Relaxed point defects in HfPt5Si (P4/mmm)

Each is one defect in a periodic cell, named by the atoms that it adds and removes. Nearby atoms may have rearranged, and its site needn't be the most stable one. Unless it was free, the lattice is the bulk crystal's, which may come from another functional.

One Pt vacancy (Hf8Pt39Si8), relaxed in r2SCAN:
55
Lattice="0 -7.9951 6.9203 -7.9951 0 6.9203 -15.9901 -15.9901 13.8405" pbc="T T T"
Si -1.999 -1.999 3.46
Pt -1.993 -4.001 4.915
Pt -4.001 -1.993 4.915
Pt -5.996 -5.996 6.92
Pt -7.992 -10 8.925
Pt -4.001 -10 8.925
Pt -10 -7.992 8.925
Pt -5.996 -7.995 8.922
Pt -7.995 -5.996 8.922
Pt -10 -4.001 8.925
Si -9.994 -9.994 10.38
Si -5.996 -9.994 10.38
Si -9.994 -5.996 10.38
Pt -10 -11.996 11.835
Pt -5.996 -11.993 11.839
Pt -11.996 -10 11.835
Pt -7.992 -9.988 11.835
Pt -9.988 -7.992 11.835
Pt -11.993 -5.996 11.839
Pt -5.996 -7.976 11.855
Pt -7.976 -5.996 11.855
Hf -15.952 -15.952 13.841
Hf -12.031 -15.952 13.841
Pt -10.011 -13.991 13.841
Hf -15.952 -12.031 13.841
Hf -12.031 -12.031 13.841
Hf -7.999 -11.989 13.841
Pt -13.991 -10.011 13.841
Pt -9.994 -9.994 13.841
Hf -11.989 -7.999 13.841
Pt -15.987 -17.983 15.846
Pt -11.996 -17.983 15.846
Pt -17.983 -15.987 15.846
Pt -13.991 -15.971 15.826
Pt -15.971 -13.991 15.826
Pt -12.012 -13.991 15.826
Pt -17.983 -11.996 15.846
Pt -13.991 -12.012 15.826
Si -13.991 -17.989 17.301
Si -17.989 -13.991 17.301
Si -13.991 -13.991 17.282
Pt -13.991 -20.007 18.775
Pt -15.987 -17.995 18.756
Pt -17.995 -15.987 18.756
Pt -13.991 -15.99 18.759
Pt -20.007 -13.991 18.775
Pt -15.99 -13.991 18.759
Pt -17.971 -21.986 20.761
Hf -19.984 -19.984 20.761
Pt -21.986 -17.971 20.761
Pt -17.989 -17.989 20.761
Hf -15.994 -15.994 20.761
Pt -19.988 -21.986 22.762
Pt -21.986 -19.988 22.762
Si -21.986 -21.986 24.24
